Relaxed structures from a DFT study of cyclo[C(CH3)CH2CH2CH2CH2] adsorbed on Rh(211)

They can include metastable forms and reference structures, such as a clean host or a free molecule. Learned potentials proposed many of the starting structures, and made any amorphous part.

A slab (C6H11Rh72), relaxed in rev-vdW-DF2 with the first 36 atoms held:
89
Lattice="10.4379 0 0 -2.0876 10.227 0 0 0 25" pbc="T T F"
Rh 9.394 0.852 6
Rh 7.307 2.557 6
Rh 5.219 4.261 6
Rh 3.131 5.966 6
Rh 1.044 7.67 6
Rh -1.044 9.375 6
Rh 3.479 0 6.778
Rh 1.392 1.704 6.778
Rh -0.696 3.409 6.778
Rh 7.654 5.114 6.778
Rh 5.567 6.818 6.778
Rh 3.479 8.523 6.778
Rh 5.915 0.852 7.556
Rh 3.827 2.557 7.556
Rh 1.74 4.261 7.556
Rh -0.348 5.966 7.556
Rh 8.002 7.67 7.556
Rh 5.915 9.375 7.556
Rh 0 0 8.334
Rh 8.35 1.704 8.334
Rh 6.263 3.409 8.334
Rh 4.175 5.114 8.334
Rh 2.088 6.818 8.334
Rh 0 8.523 8.334
Rh 2.436 0.852 9.112
Rh 0.348 2.557 9.112
Rh 8.698 4.261 9.112
Rh 6.611 5.966 9.112
Rh 4.523 7.67 9.112
Rh 2.436 9.375 9.112
Rh 6.959 0 9.89
Rh 4.871 1.704 9.89
Rh 2.783 3.409 9.89
Rh 0.696 5.114 9.89
Rh -1.392 6.818 9.89
Rh 6.959 8.523 9.89
Rh 9.383 0.839 10.658
Rh 7.295 2.543 10.658
Rh 5.208 4.244 10.657
Rh 3.123 5.95 10.655
Rh 1.03 7.659 10.655
Rh -1.058 9.361 10.657
Rh 1.373 1.681 11.397
Rh 9.725 3.388 11.396
Rh 7.635 5.09 11.397
Rh 5.552 6.795 11.394
Rh 3.459 8.497 11.395
Rh 1.373 10.208 11.394
Rh 5.913 0.852 12.178
Rh 3.814 2.562 12.195
Rh 1.745 4.264 12.176
Rh -0.346 5.971 12.177
Rh 8.011 7.658 12.195
Rh 5.915 9.373 12.178
Rh 8.347 1.701 13.044
Rh 6.261 3.408 13.045
Rh 4.175 5.118 13.039
Rh 2.081 6.81 13.026
Rh 0.005 8.523 13.039
Rh 8.35 10.225 13.045
Rh 2.429 0.833 13.695
Rh 0.338 2.542 13.69
Rh 8.687 4.249 13.69
Rh 6.594 5.956 13.695
Rh 4.515 7.662 13.693
Rh 2.429 9.364 13.693
Rh 4.843 1.65 14.416
Rh 2.758 3.362 14.427
Rh 9.006 6.784 14.427
Rh 6.911 8.484 14.416
Rh 4.834 10.181 14.416
Rh 0.649 5.054 14.452
H 0.002 2.433 16.342
H 8.657 3.908 16.333
H 2.831 6.297 16.293
H 1.457 7.427 16.293
H 2.16 3.492 16.516
C 0.885 5.332 16.511
H -1.164 6.23 16.524
C 1.838 6.491 16.729
C 1.333 3.994 17.094
C -0.513 5.513 17.098
C 0.071 3.12 17.207
C 9.31 4.106 17.204
H 1.974 6.655 17.818
H 0.096 2.49 18.108
H 8.68 4.006 18.099
H 1.786 4.18 18.09
H -0.415 5.987 18.097

A slab (C6H11Rh72), relaxed in rev-vdW-DF2 with the first 36 atoms held:
89
Lattice="10.4379 0 0 -2.0876 10.227 0 0 0 25" pbc="T T F"
Rh 9.394 0.852 6
Rh 7.307 2.557 6
Rh 5.219 4.261 6
Rh 3.131 5.966 6
Rh 1.044 7.67 6
Rh -1.044 9.375 6
Rh 3.479 0 6.778
Rh 1.392 1.704 6.778
Rh -0.696 3.409 6.778
Rh 7.654 5.114 6.778
Rh 5.567 6.818 6.778
Rh 3.479 8.523 6.778
Rh 5.915 0.852 7.556
Rh 3.827 2.557 7.556
Rh 1.74 4.261 7.556
Rh -0.348 5.966 7.556
Rh 8.002 7.67 7.556
Rh 5.915 9.375 7.556
Rh 0 0 8.334
Rh 8.35 1.704 8.334
Rh 6.263 3.409 8.334
Rh 4.175 5.114 8.334
Rh 2.088 6.818 8.334
Rh 0 8.523 8.334
Rh 2.436 0.852 9.112
Rh 0.348 2.557 9.112
Rh 8.698 4.261 9.112
Rh 6.611 5.966 9.112
Rh 4.523 7.67 9.112
Rh 2.436 9.375 9.112
Rh 6.959 0 9.89
Rh 4.871 1.704 9.89
Rh 2.783 3.409 9.89
Rh 0.696 5.114 9.89
Rh -1.392 6.818 9.89
Rh 6.959 8.523 9.89
Rh 9.384 0.837 10.656
Rh 7.297 2.538 10.652
Rh 5.209 4.242 10.656
Rh 3.118 5.951 10.655
Rh 1.033 7.658 10.652
Rh -1.054 9.361 10.657
Rh 1.375 1.681 11.4
Rh 9.728 3.384 11.399
Rh 7.639 5.089 11.393
Rh 5.549 6.795 11.395
Rh 3.461 8.502 11.393
Rh 1.371 10.208 11.4
Rh 5.901 0.86 12.191
Rh 3.8 2.571 12.219
Rh 1.748 4.255 12.185
Rh -0.34 5.957 12.174
Rh 8.001 7.67 12.173
Rh 5.916 9.374 12.177
Rh 8.355 1.702 13.042
Rh 6.266 3.413 13.021
Rh 4.181 5.12 13.022
Rh 2.096 6.817 13.037
Rh 0 8.511 13.041
Rh -2.087 10.225 13.047
Rh 2.424 0.822 13.687
Rh 0.343 2.55 13.698
Rh 8.684 4.246 13.692
Rh 6.61 5.956 13.694
Rh 4.524 7.658 13.694
Rh 2.432 9.351 13.69
Rh 4.891 1.638 14.423
Rh 0.635 5.102 14.404
Rh 9.007 6.772 14.409
Rh 6.93 8.473 14.416
Rh 4.848 10.169 14.41
Rh 2.823 3.362 14.55
H 2.321 4.743 15.651
H 5.429 4.498 15.844
H 5.316 2.1 16.349
C 3.177 2.808 16.551
H 2.703 0.694 16.675
H 1.277 1.759 16.71
C 2.691 4.208 16.721
H 3.867 6.082 16.821
C 4.647 2.797 16.947
C 5.114 4.256 16.875
C 2.322 1.661 17.039
C 3.857 5.063 17.236
H 1.74 4.296 17.265
H 5.965 4.468 17.536
H 4.734 2.388 17.974
H 2.334 1.631 18.146
H 3.751 5.146 18.332

A slab (C6H11Rh72), relaxed in rev-vdW-DF2 with the first 36 atoms held:
89
Lattice="10.4379 0 0 -2.0876 10.227 0 0 0 25" pbc="T T F"
Rh 9.394 0.852 6
Rh 7.307 2.557 6
Rh 5.219 4.261 6
Rh 3.131 5.966 6
Rh 1.044 7.67 6
Rh -1.044 9.375 6
Rh 3.479 0 6.778
Rh 1.392 1.704 6.778
Rh -0.696 3.409 6.778
Rh 7.654 5.114 6.778
Rh 5.567 6.818 6.778
Rh 3.479 8.523 6.778
Rh 5.915 0.852 7.556
Rh 3.827 2.557 7.556
Rh 1.74 4.261 7.556
Rh -0.348 5.966 7.556
Rh 8.002 7.67 7.556
Rh 5.915 9.375 7.556
Rh 0 0 8.334
Rh 8.35 1.704 8.334
Rh 6.263 3.409 8.334
Rh 4.175 5.114 8.334
Rh 2.088 6.818 8.334
Rh 0 8.523 8.334
Rh 2.436 0.852 9.112
Rh 0.348 2.557 9.112
Rh 8.698 4.261 9.112
Rh 6.611 5.966 9.112
Rh 4.523 7.67 9.112
Rh 2.436 9.375 9.112
Rh 6.959 0 9.89
Rh 4.871 1.704 9.89
Rh 2.783 3.409 9.89
Rh 0.696 5.114 9.89
Rh -1.392 6.818 9.89
Rh 6.959 8.523 9.89
Rh 9.383 0.835 10.65
Rh 7.293 2.541 10.656
Rh 5.206 4.247 10.659
Rh 3.117 5.953 10.652
Rh 1.033 7.659 10.657
Rh -1.054 9.361 10.658
Rh 1.377 1.679 11.396
Rh 9.724 3.386 11.391
Rh 7.636 5.092 11.391
Rh 5.546 6.796 11.395
Rh 3.459 8.503 11.395
Rh 1.375 10.207 11.402
Rh 5.903 0.862 12.203
Rh 3.835 2.55 12.194
Rh 1.743 4.252 12.177
Rh -0.351 5.967 12.173
Rh 8.002 7.667 12.176
Rh 5.903 9.376 12.184
Rh 8.355 1.709 13.014
Rh 6.256 3.394 13.039
Rh 4.178 5.114 13.029
Rh 2.086 6.815 13.043
Rh 0.001 8.52 13.049
Rh 8.344 10.223 13.039
Rh 2.407 0.846 13.694
Rh 0.332 2.545 13.691
Rh 8.687 4.25 13.689
Rh 6.604 5.947 13.692
Rh 4.516 7.652 13.691
Rh 2.433 9.348 13.692
Rh 2.719 3.411 14.411
Rh 0.648 5.073 14.406
Rh 9.008 6.766 14.416
Rh 6.931 8.462 14.407
Rh 4.893 10.173 14.426
Rh 4.883 1.674 14.537
H 3.827 1.1 16.021
H 6.004 4.324 15.984
H 7.908 2.061 16.1
H 3.58 4.078 16.192
H 7.135 0.436 16.404
C 5.754 2.167 16.377
C 7.098 1.542 16.635
C 5.638 3.64 16.768
C 4.526 1.458 16.898
C 4.164 3.843 17.126
H 4.74 0.506 17.406
H 7.337 1.571 17.719
H 2.641 2.331 17.677
C 3.728 2.494 17.707
H 6.27 3.813 17.663
H 3.98 4.694 17.796
H 4.051 2.424 18.761

A slab (C6H11Rh72), relaxed in rev-vdW-DF2 with the first 36 atoms held:
89
Lattice="10.4379 0 0 -2.0876 10.227 0 0 0 25" pbc="T T F"
Rh 9.394 0.852 6
Rh 7.307 2.557 6
Rh 5.219 4.261 6
Rh 3.131 5.966 6
Rh 1.044 7.67 6
Rh -1.044 9.375 6
Rh 3.479 0 6.778
Rh 1.392 1.704 6.778
Rh -0.696 3.409 6.778
Rh 7.654 5.114 6.778
Rh 5.567 6.818 6.778
Rh 3.479 8.523 6.778
Rh 5.915 0.852 7.556
Rh 3.827 2.557 7.556
Rh 1.74 4.261 7.556
Rh -0.348 5.966 7.556
Rh 8.002 7.67 7.556
Rh 5.915 9.375 7.556
Rh 0 0 8.334
Rh 8.35 1.704 8.334
Rh 6.263 3.409 8.334
Rh 4.175 5.114 8.334
Rh 2.088 6.818 8.334
Rh 0 8.523 8.334
Rh 2.436 0.852 9.112
Rh 0.348 2.557 9.112
Rh 8.698 4.261 9.112
Rh 6.611 5.966 9.112
Rh 4.523 7.67 9.112
Rh 2.436 9.375 9.112
Rh 6.959 0 9.89
Rh 4.871 1.704 9.89
Rh 2.783 3.409 9.89
Rh 0.696 5.114 9.89
Rh -1.392 6.818 9.89
Rh 6.959 8.523 9.89
Rh 9.384 0.836 10.655
Rh 7.291 2.54 10.657
Rh 5.204 4.247 10.653
Rh 3.119 5.953 10.656
Rh 1.034 7.657 10.657
Rh -1.054 9.36 10.652
Rh 1.376 1.681 11.392
Rh 9.724 3.387 11.392
Rh 7.635 5.093 11.391
Rh 5.544 6.799 11.396
Rh 3.462 8.5 11.4
Rh 1.379 10.203 11.397
Rh 5.939 0.831 12.231
Rh 3.841 2.544 12.191
Rh 1.74 4.26 12.176
Rh -0.346 5.963 12.172
Rh 7.993 7.676 12.174
Rh 5.906 9.385 12.192
Rh 10.433 0.003 13.038
Rh 8.358 1.711 13.019
Rh 6.271 3.414 13.022
Rh 4.175 5.109 13.039
Rh -0.006 8.519 13.041
Rh 2.086 6.815 13.05
Rh 2.408 0.842 13.687
Rh 0.338 2.554 13.692
Rh 8.694 4.258 13.688
Rh 6.601 5.947 13.689
Rh 4.515 7.648 13.695
Rh 2.404 9.35 13.687
Rh 4.8 1.699 14.431
Rh 2.73 3.373 14.408
Rh 0.656 5.074 14.415
Rh 9.011 6.772 14.407
Rh 6.957 8.447 14.41
Rh 6.903 0.02 14.546
H 5.51 9.195 15.868
H 8.352 2.192 16.216
H 6.826 3.101 16.207
H 2.406 9.186 16.258
C 6.577 0.953 16.436
H 4.341 1.405 16.352
C 7.344 2.238 16.654
C 5.141 9.892 16.827
C 5.149 0.901 16.974
C 2.756 9.645 17.204
H 6.127 10.018 17.298
H 4.195 7.975 17.399
C 4.117 9.053 17.601
H 7.448 2.426 17.741
H 5.113 1.48 17.918
H 1.973 9.476 17.957
H 4.299 9.207 18.679

A slab (C6H11Rh72), relaxed in rev-vdW-DF2 with the first 36 atoms held:
89
Lattice="10.4379 0 0 -2.0876 10.227 0 0 0 25" pbc="T T F"
Rh 9.394 0.852 6
Rh 7.307 2.557 6
Rh 5.219 4.261 6
Rh 3.131 5.966 6
Rh 1.044 7.67 6
Rh -1.044 9.375 6
Rh 3.479 0 6.778
Rh 1.392 1.704 6.778
Rh -0.696 3.409 6.778
Rh 7.654 5.114 6.778
Rh 5.567 6.818 6.778
Rh 3.479 8.523 6.778
Rh 5.915 0.852 7.556
Rh 3.827 2.557 7.556
Rh 1.74 4.261 7.556
Rh -0.348 5.966 7.556
Rh 8.002 7.67 7.556
Rh 5.915 9.375 7.556
Rh 0 0 8.334
Rh 8.35 1.704 8.334
Rh 6.263 3.409 8.334
Rh 4.175 5.114 8.334
Rh 2.088 6.818 8.334
Rh 0 8.523 8.334
Rh 2.436 0.852 9.112
Rh 0.348 2.557 9.112
Rh 8.698 4.261 9.112
Rh 6.611 5.966 9.112
Rh 4.523 7.67 9.112
Rh 2.436 9.375 9.112
Rh 6.959 0 9.89
Rh 4.871 1.704 9.89
Rh 2.783 3.409 9.89
Rh 0.696 5.114 9.89
Rh -1.392 6.818 9.89
Rh 6.959 8.523 9.89
Rh 9.386 0.837 10.655
Rh 7.293 2.545 10.655
Rh 5.204 4.248 10.653
Rh 3.12 5.952 10.658
Rh 1.033 7.656 10.658
Rh -1.054 9.358 10.653
Rh 1.376 1.682 11.395
Rh 9.72 3.382 11.399
Rh 7.636 5.093 11.395
Rh 5.547 6.795 11.396
Rh 3.462 8.502 11.396
Rh 1.373 10.203 11.396
Rh 5.914 0.856 12.177
Rh 3.833 2.546 12.19
Rh 1.738 4.259 12.178
Rh -0.35 5.963 12.178
Rh 7.99 7.674 12.19
Rh 5.919 9.375 12.177
Rh 0.004 0.001 13.027
Rh 8.334 1.685 13.035
Rh 6.263 3.414 13.027
Rh 4.175 5.114 13.046
Rh 2.085 6.815 13.041
Rh 0.001 8.522 13.046
Rh 2.427 0.844 13.696
Rh 0.338 2.543 13.697
Rh 8.687 4.249 13.698
Rh 6.604 5.955 13.696
Rh 4.517 7.657 13.691
Rh 2.424 9.366 13.691
Rh 4.844 1.688 14.428
Rh 2.738 3.372 14.415
Rh 0.658 5.067 14.416
Rh 9.019 6.766 14.415
Rh 6.947 8.491 14.428
Rh 4.821 10.164 14.467
H 9.717 1.524 15.842
H 7.955 3.008 15.853
H 5.843 2.002 16.319
H 7.036 9.492 16.342
C 7.078 0.15 16.539
C 9.161 1.442 16.797
C 7.97 2.434 16.8
H 4.406 8.287 16.819
H 3.039 9.428 16.816
C 8.549 0.038 16.932
C 6.699 1.577 16.922
C 4.089 9.298 17.118
H 9.883 1.646 17.599
H 8.038 3.17 17.613
H 6.309 1.574 17.961
H 6.522 9.895 17.976
H 4.129 9.348 18.226
